Relaxed structures from a DFT study of gaseous AlFI2; name: fluorodiiodoaluminium

They can include metastable forms and fragments. An ion may have rearranged or come apart. Learned potentials proposed many of the starting structures.

The cation of AlFI2 (1 Al, 1 F and 2 I atoms, charge +1, doublet), relaxed in ωB97X-D3(BJ):
4
pbc="F F F"
Al 0.466 -0.166 0.07
F 1.969 -0.704 0.288
I -1.029 1.486 1.082
I -1.406 -0.616 -1.441

The anion of AlFI2 (1 Al, 1 F and 2 I atoms, charge -1, doublet), relaxed in ωB97X-D3(BJ):
4
pbc="F F F"
Al 0.641 -0.162 -0.035
F 0.23 -1.039 -1.424
I -0.076 2.289 -0.45
I -0.794 -1.088 1.909
